Relaxed structures: NaSrLaBr6

In NaSrLaBr6, every Sr atom was replaced by Ca, Ba or Pb. Each began in the structure of NaSrLaBr6, and the atoms and the lattice relaxed within its symmetry.

NaSrLaBr6 (P3), relaxed in HSE06 (VASP):
{"group": "P3", "cell": {"a": 8.081, "c": 4.692}, "sites": [["Br", "3d", 0.0738, 0.6954, 0.744], ["Br", "3d", 0.3914, 0.0922, 0.2431], ["La", "1c", "2/3", "1/3", 0.7455], ["Na", "1a", 0, 0, 0.9942], ["Sr", "1b", "1/3", "2/3", 0.2426]]}

NaSrLaBr6 (P3), relaxed in PBEsol (GPAW):
{"group": "P3", "cell": {"a": 7.982, "c": 4.609}, "sites": [["Br", "3d", 0.0754, 0.6971, 0.7426], ["Br", "3d", 0.39, 0.0913, 0.244], ["La", "1c", "2/3", "1/3", 0.7455], ["Na", "1a", 0, 0, 0.9965], ["Sr", "1b", "1/3", "2/3", 0.2415]]}

NaCaLaBr6 (P3), relaxed in HSE06 (VASP):
{"group": "P3", "cell": {"a": 8.027, "c": 4.574}, "sites": [["Br", "3d", 0.0824, 0.6939, 0.7466], ["Br", "3d", 0.3867, 0.0885, 0.2467], ["Ca", "1b", "1/3", "2/3", 0.243], ["La", "1c", "2/3", "1/3", 0.7481], ["Na", "1a", 0, 0, 0.9728]]}

NaBaLaBr6 (P3), relaxed in HSE06 (VASP):
{"group": "P3", "cell": {"a": 8.181, "c": 4.799}, "sites": [["Ba", "1b", "1/3", "2/3", 0.2421], ["Br", "3d", 0.0637, 0.6952, 0.7425], ["Br", "3d", 0.3959, 0.0981, 0.2403], ["La", "1c", "2/3", "1/3", 0.744], ["Na", "1a", 0, 0, 0.009]]}

NaPbLaBr6 (P3), relaxed in r2SCAN (VASP):
{"group": "P3", "cell": {"a": 8.056, "c": 4.678}, "sites": [["Br", "3d", 0.0753, 0.6995, 0.7439], ["Br", "3d", 0.3897, 0.0909, 0.246], ["La", "1c", "2/3", "1/3", 0.7491], ["Na", "1a", 0, 0, 0.018], ["Pb", "1b", "1/3", "2/3", 0.2069]]}

NaCaLaBr6 (P3), held on the lattice of NaSrLaBr6, relaxed in HSE06 (VASP):
{"group": "P3", "cell": {"a": 8.082, "c": 4.692}, "sites": [["Br", "3d", 0.0801, 0.6916, 0.7467], ["Br", "3d", 0.3902, 0.0886, 0.2451], ["Ca", "1b", "1/3", "2/3", 0.2402], ["La", "1c", "2/3", "1/3", 0.7477], ["Na", "1a", 0, 0, 0.9803]]}

NaCaLaBr6 (P3), held on the lattice of NaSrLaBr6, relaxed in PBEsol (GPAW):
{"group": "P3", "cell": {"a": 7.983, "c": 4.609}, "sites": [["Br", "3d", 0.0821, 0.6923, 0.7462], ["Br", "3d", 0.3882, 0.0879, 0.2466], ["Ca", "1b", "1/3", "2/3", 0.2416], ["La", "1c", "2/3", "1/3", 0.7482], ["Na", "1a", 0, 0, 0.9753]]}
